Relaxed surfaces of BaSrSiSe4 (P21/m)

Miller indices refer to the conventional cell with roughly a = 7.0 Å, b = 7.1 Å, c = 9.0 Å, beta = 106.6°. A slab's termination, or an adsorbate's site, needn't be the most stable one. Unless it was free, the lattice is the bulk crystal's, which may come from another functional.

A (011) slab (4 Ba, 16 Se, 4 Si and 4 Sr atoms), relaxed in r2SCAN+rVV10 with the first 12 atoms held:
28
Lattice="6.8826 0 0 2.8281 10.9165 0 0 0 24.6133" pbc="T T F"
Se 2.965 3.152 10.281
Ba 5.566 8.075 10.726
Se 7.661 10.737 10.822
Se 6.105 4.874 11.158
Sr 7.176 1.865 11.349
Se 2.341 7.433 11.258
Sr 3.761 5.014 13.264
Se 4.542 10.362 13.356
Se 4.833 2.005 13.456
Se 6.105 7.059 13.791
Ba 8.199 9.72 13.888
Se 1.089 3.726 14.332
Se 7.718 8.629 7.97
Se 4.478 5.963 8.082
Sr 3.74 0.728 8.311
Se 6.126 2.642 8.304
Ba 8.181 5.481 8.648
Se 3.952 10.383 9.232
Si 4.85 4.182 9.386
Si 8.968 9.205 9.762
Si 4.797 8.591 14.851
Si 6.088 2.697 15.228
Se 2.93 7.412 15.382
Ba 2.756 1.398 15.966
Se 4.811 4.237 16.309
Sr 7.197 6.151 16.303
Se 6.459 0.916 16.531
Se 6.048 9.166 16.643

A (10-1) slab (4 Ba, 16 Se, 4 Si and 4 Sr atoms), relaxed in r2SCAN+rVV10 with the first 14 atoms held:
28
Lattice="6.9689 0 0 0 9.3297 0 0 0 26.1529" pbc="T T F"
Si 1.742 3.728 10.43
Se 1.742 1.562 11.167
Se 3.516 4.781 11.349
Se 6.937 4.781 11.349
Sr 1.742 7.444 11.254
Se 5.227 8.214 11.766
Ba 5.227 2.08 12.054
Ba 1.742 3.902 14.099
Se 1.742 7.098 14.387
Se 0.032 1.201 14.804
Se 3.453 1.201 14.804
Sr 5.227 7.868 14.899
Se 5.227 4.42 14.986
Si 5.227 2.254 15.723
Ba 1.742 0.909 8.075
Se 1.742 4.067 8.188
Se 0.044 7.564 8.599
Se 3.441 7.564 8.599
Se 5.227 1.492 8.806
Sr 5.227 4.981 8.83
Si 5.227 8.616 9.476
Si 1.742 6.696 16.677
Sr 1.742 1.001 17.323
Se 1.742 4.49 17.347
Se 3.528 7.748 17.554
Se 6.925 7.748 17.554
Se 5.227 1.916 17.965
Ba 5.227 5.073 18.078

A (11-2) slab (6 Ba, 24 Se, 6 Si and 6 Sr atoms), relaxed in r2SCAN+rVV10 with the first 20 atoms held:
42
Lattice="9.7947 0 0 2.1093 11.4525 0 0 0 26.5528" pbc="T T F"
Se 0.966 2.094 11.16
Se 3.17 9.691 11.281
Se 3.006 6.019 11.467
Se 7.032 7.29 11.493
Se 6.868 3.618 11.679
Se 9.073 11.216 11.8
Ba 10.231 8.399 12.81
Sr 4.004 3.027 12.861
Si 7.228 5.489 12.891
Se 5.605 11.325 13.045
Se 9.392 5.312 13.508
Sr 8.884 2.158 13.691
Ba 4.766 8.238 13.743
Si 7.77 11.148 13.662
Se 5.924 5.421 14.753
Se 6.019 1.566 14.874
Se 7.965 9.347 15.06
Se 2.196 10.618 15.086
Se 2.032 6.946 15.272
Se 2.127 3.091 15.393
Se 1.745 0.301 7.944
Se 2.025 4.045 8.04
Se 4.38 7.923 8.34
Si 2.256 2.118 9.158
Ba 4.964 4.963 9.227
Se 10.48 8.123 9.326
Sr 11.22 11.305 9.606
Se 4.405 1.872 9.884
Si 2.848 7.851 9.969
Sr 5.798 10.32 9.997
Ba 9.827 5.081 10.272
Ba 3.06 0.103 16.281
Sr 9.199 6.317 16.556
Si 2.354 8.786 16.584
Se 8.483 3.312 16.669
Sr 3.777 5.332 16.947
Se 4.517 8.514 17.227
Ba 7.924 0.222 17.326
Si 0.837 3.067 17.395
Se 10.617 8.714 18.213
Se 1.069 1.139 18.513
Se 1.348 4.884 18.609
